Relaxed structures: I-42d ZnGeAs2(110) on Fd-3m Ge(110)

1 cell of ZnGeAs2(110) on 2 of Ge(110), with [1-1-1] along [1-1-2]; the film is strained by +1.3% and +0.1% in the plane and −0.5% along its normal. The learned potential PET-MAD placed the film on the substrate, for up to three pairs of terminations. DFT then relaxed up to 6 Å on each side of the interface, with the rest of the substrate held and the rest of the film rigid, and the same atoms of each slab alone.

The interface (24 As, 56 Ge, 4 H and 12 Zn atoms), relaxed in r2SCAN+rVV10:
96
Lattice="4.0008 5.658 0 -4.0008 5.658 0 0 0 60.48" pbc="T T F"
H 0.011 1.942 7.526
H -1.999 5.136 7.523
H 2.002 5.136 7.523
H 0.011 7.6 7.526
Ge 0.004 2.852 8.768
Ge -1.997 4.229 8.768
Ge 2.004 4.229 8.768
Ge 0.004 8.509 8.768
Ge 0.004 1.418 10.739
Ge -1.997 5.659 10.74
Ge 2.004 5.659 10.74
Ge 0.004 7.076 10.739
Ge 0.002 2.829 12.742
Ge -1.998 4.246 12.742
Ge 2.003 4.246 12.742
Ge 0.002 8.487 12.742
Ge 0 1.414 14.743
Ge -2 5.658 14.743
Ge 2 5.658 14.743
Ge 0 7.073 14.743
Ge 0 2.829 16.743
Ge -2 4.244 16.743
Ge 2 4.244 16.743
Ge 0 8.487 16.743
Ge 0 1.414 18.743
Ge -2 5.658 18.743
Ge 2 5.658 18.743
Ge 0 7.073 18.743
Ge 0 2.829 20.744
Ge -2 4.244 20.744
Ge 2 4.244 20.744
Ge 0 8.487 20.744
Ge 0 1.414 22.744
Ge -2 5.658 22.744
Ge 2 5.658 22.744
Ge 0 7.073 22.744
Ge 0.001 2.825 24.748
Ge 2.002 4.241 24.744
Ge -0.002 8.484 24.736
Ge -2.003 4.24 24.755
Ge -0.004 1.395 26.744
Ge 1.978 5.658 26.741
Ge 0.002 7.097 26.742
Ge -1.981 5.659 26.764
Ge 0.014 2.814 28.749
Ge -2.06 4.162 28.727
Ge 2.052 4.199 28.708
Ge -0.026 8.374 28.813
Ge -0.057 1.294 30.7
Zn 0.067 6.964 30.746
As 1.999 5.505 30.765
As -1.987 5.569 30.767
As 0.002 2.664 32.725
Ge -2.01 4.053 32.728
Zn 1.996 4.085 32.739
As -0.017 8.321 32.761
Zn -0.012 1.255 34.726
As -2.006 5.5 34.703
As 1.993 5.496 34.73
Ge -0.001 6.903 34.736
As -0.009 2.676 36.717
Zn -2.011 4.086 36.713
Ge 1.995 4.079 36.716
As -0.006 8.326 36.713
Ge -0.004 1.251 38.701
As -2.006 5.498 38.706
As 1.993 5.503 38.702
Zn -0.007 6.912 38.706
As -0.006 2.668 40.692
Ge -2.006 4.079 40.695
Zn 1.99 4.086 40.692
As -0.009 8.334 40.696
Zn -0.007 1.254 42.686
As -2.007 5.503 42.681
As 1.995 5.498 42.686
Ge -0.004 6.909 42.681
As -0.009 2.676 44.675
Zn -2.011 4.086 44.671
Ge 1.995 4.079 44.674
As -0.006 8.326 44.671
Ge -0.004 1.251 46.66
As -2.006 5.498 46.665
As 1.993 5.503 46.66
Zn -0.007 6.912 46.665
Ge -2.02 4.078 48.647
Zn 2.005 4.076 48.637
As -0.008 8.306 48.646
As -0.009 2.666 48.671
As -2.025 5.511 50.627
As 2.044 5.511 50.646
Ge 0.013 6.879 50.659
Zn 0.015 1.34 50.769
Zn -1.932 3.691 52.208
Ge 1.892 3.651 52.166
As -0.056 8.16 52.738
As 0.031 2.51 52.968

The strained slab of I-42d ZnGeAs2(110) alone (24 As, 12 Ge and 12 Zn atoms), relaxed in r2SCAN+rVV10:
48
Lattice="4.0008 5.658 0 -4.0008 5.658 0 0 0 35.84" pbc="T T F"
As 2.03 5.329 6.633
As -2.06 5.318 6.886
Ge -0.119 0.823 7.444
Zn 0.062 6.48 7.422
Zn 2.033 4.167 8.845
As 0.043 2.688 8.951
Ge -2 4.039 8.957
As -0.023 8.322 8.982
As 1.981 5.489 10.939
Zn 0.007 1.233 10.967
As -2.006 5.467 10.955
Ge -0.024 6.899 10.968
As -0.012 2.667 12.947
Zn -2.014 4.077 12.943
Ge 1.993 4.07 12.946
As -0.009 8.317 12.943
Ge -0.007 1.242 14.932
As -2.008 5.489 14.937
As 1.991 5.494 14.932
Zn -0.01 6.903 14.937
As -0.009 2.659 16.923
Ge -2.008 4.07 16.926
Zn 1.987 4.077 16.923
As -0.012 8.325 16.927
Zn -0.01 1.245 18.916
As -2.01 5.494 18.912
As 1.993 5.489 18.916
Ge -0.007 6.9 18.911
As -0.012 2.667 20.906
Zn -2.014 4.077 20.902
Ge 1.993 4.07 20.905
As -0.009 8.317 20.902
Ge -0.007 1.242 22.891
As -2.008 5.489 22.896
As 1.991 5.494 22.891
Zn -0.01 6.903 22.896
As -0.012 2.656 24.901
Ge -2.022 4.069 24.878
Zn 2.002 4.067 24.868
As -0.01 8.297 24.877
As -2.027 5.502 26.858
As 2.041 5.502 26.877
Ge 0.011 6.87 26.89
Zn 0.013 1.331 27
Ge 1.89 3.642 28.397
Zn -1.935 3.681 28.439
As -0.058 8.15 28.969
As 0.028 2.501 29.198
